Relaxed structures: Mg0.125Zn0.875O/Mg0.25Cd0.125Zn0.625O on GaN(10−10)

Each layer is strained to the substrate's lattice, and an alloy is one quasirandom cell.

Bulk Mg0.25Cd0.125Zn0.625O, strained in its (10-10) plane (2 Cd, 4 Mg, 16 O and 10 Zn atoms), relaxed in r2SCAN+rVV10:
32
Lattice="10.362 0 0 0 6.364 0 0 -3.182 5.837" pbc="T T T"
O 0.625 1.624 0.94
O 5.884 1.61 0.915
Zn 9.028 1.599 0.93
Zn 3.885 1.622 0.954
Zn 9.087 4.735 0.984
O 0.684 4.759 0.96
Zn 3.795 4.751 0.982
O 5.764 4.781 1.136
O 3.136 0.031 1.794
Mg 1.198 0.023 1.9
Zn 6.513 0.036 1.935
Mg 1.266 3.18 1.935
O 8.502 -0.013 1.957
O 3.227 3.161 2.005
Zn 6.429 3.168 2.019
O 8.424 3.166 1.992
O 6.018 -0.078 3.793
O 0.718 -0.014 3.823
Cd 3.841 -0.004 3.806
O 0.717 3.19 3.826
O 5.739 3.297 3.832
Zn 9.092 -0.053 3.855
Mg 3.783 3.184 3.896
Zn 9.114 3.182 3.855
Zn 1.234 -1.593 4.91
Mg 6.485 -1.598 4.865
O 8.451 -1.626 4.88
Zn 1.208 1.588 4.898
O 8.689 1.568 4.897
O 3.194 -1.684 4.977
Cd 6.509 1.64 4.967
O 3.192 1.682 4.973

A superlattice of the two layers (4 Cd, 12 Mg, 64 O and 48 Zn atoms), relaxed in r2SCAN:
128
Lattice="10.362 0 0 0 6.364 0 0 0 23.0017" pbc="T T T"
O 0.644 1.577 0.893
O 5.878 1.581 0.865
Zn 9.04 1.584 0.876
O 0.707 4.777 0.922
Zn 9.104 4.754 0.939
Zn 3.885 1.561 0.954
Zn 3.795 4.799 0.989
O 5.761 4.774 1.135
Mg 1.273 0.014 1.881
Zn 6.443 3.139 1.945
Zn 1.278 3.158 1.88
O 3.25 3.155 1.926
O 8.425 3.167 1.881
O 8.44 6.354 1.884
O 3.218 0.026 1.98
Zn 6.461 0.035 1.962
O 0.663 6.361 3.742
Mg 3.862 0.001 3.808
O 5.819 0.013 3.81
O 0.657 3.174 3.754
Zn 3.852 3.172 3.8
O 5.834 3.161 3.806
Zn 9.046 3.17 3.756
Zn 9.054 6.355 3.764
O 8.436 1.581 4.746
Zn 1.267 4.773 4.74
O 8.43 4.764 4.739
Zn 1.265 1.579 4.75
O 3.24 1.578 4.766
Zn 6.464 1.584 4.784
O 3.246 4.778 4.753
Zn 6.454 4.772 4.75
O 0.656 1.595 6.617
Zn 3.855 1.605 6.625
O 5.833 1.595 6.637
Zn 9.048 1.578 6.616
O 0.655 4.766 6.608
Zn 3.856 4.76 6.619
O 5.836 4.773 6.618
Zn 9.045 4.781 6.609
Mg 1.258 3.183 7.572
O 3.212 3.185 7.59
Zn 6.471 3.188 7.59
O 8.444 3.181 7.594
Zn 1.27 6.36 7.583
O 3.247 6.362 7.595
Zn 6.445 6.363 7.598
O 8.423 6.36 7.604
O 0.666 3.182 9.435
Mg 3.861 3.184 9.421
O 5.817 3.179 9.441
O 0.656 0.004 9.46
Zn 3.847 0.003 9.474
O 5.83 0.009 9.462
Zn 9.046 0.004 9.471
Zn 9.059 3.178 9.466
Zn 1.269 1.6 10.447
O 3.247 1.624 10.397
Zn 6.449 1.605 10.429
O 3.242 4.745 10.393
Zn 1.267 4.769 10.443
Zn 6.456 4.764 10.401
O 8.429 4.768 10.443
O 8.423 1.596 10.453
O 0.648 1.616 12.31
Zn 3.864 1.629 12.26
O 5.847 1.602 12.308
Zn 9.043 1.617 12.315
Zn 3.862 4.74 12.256
Zn 9.044 4.748 12.304
O 0.647 4.752 12.306
O 5.839 4.772 12.261
O 3.135 0.003 13.051
Mg 1.198 0 13.237
Zn 6.523 6.351 13.208
Mg 1.271 3.186 13.271
O 3.232 3.186 13.311
Zn 6.437 3.206 13.295
O 8.423 3.185 13.344
O 8.507 6.361 13.305
Cd 3.831 0.005 15.083
O 5.745 3.322 15.113
O 6.005 6.256 15.068
O 0.725 3.197 15.154
Mg 3.799 3.203 15.196
Zn 9.12 3.205 15.19
Zn 9.103 6.328 15.189
O 0.735 6.353 15.153
Zn 1.225 1.597 16.215
Cd 6.495 1.632 16.218
O 8.681 1.585 16.214
Zn 1.255 4.771 16.232
Mg 6.492 4.766 16.171
O 8.452 4.758 16.204
O 3.213 1.695 16.266
O 3.214 4.691 16.281
O 0.699 1.571 18.111
Zn 3.811 1.576 18.121
Zn 9.097 1.567 18.127
O 0.643 4.789 18.096
Zn 3.898 4.799 18.1
O 5.893 4.787 18.053
Zn 9.042 4.788 18.081
O 5.781 1.6 18.246
O 3.157 3.212 18.96
Mg 1.22 3.191 19.051
Zn 6.515 3.212 19.081
O 8.505 3.178 19.099
Mg 1.285 6.349 19.067
O 3.241 6.347 19.144
Zn 6.44 6.354 19.143
O 8.431 6.358 19.121
O 0.727 0.003 20.946
O 6.018 3.104 20.942
Mg 3.805 0.008 21.028
Zn 9.123 0.012 20.975
O 5.754 0.111 20.961
Zn 9.099 3.145 20.992
O 0.732 3.168 20.963
Cd 3.842 3.182 20.99
Zn 1.248 1.58 22.026
Mg 6.499 1.575 21.994
O 8.46 1.564 21.993
Zn 1.223 4.772 22.023
O 8.692 4.767 22.018
O 3.204 1.474 22.136
Cd 6.511 4.824 22.124
O 3.207 4.895 22.135
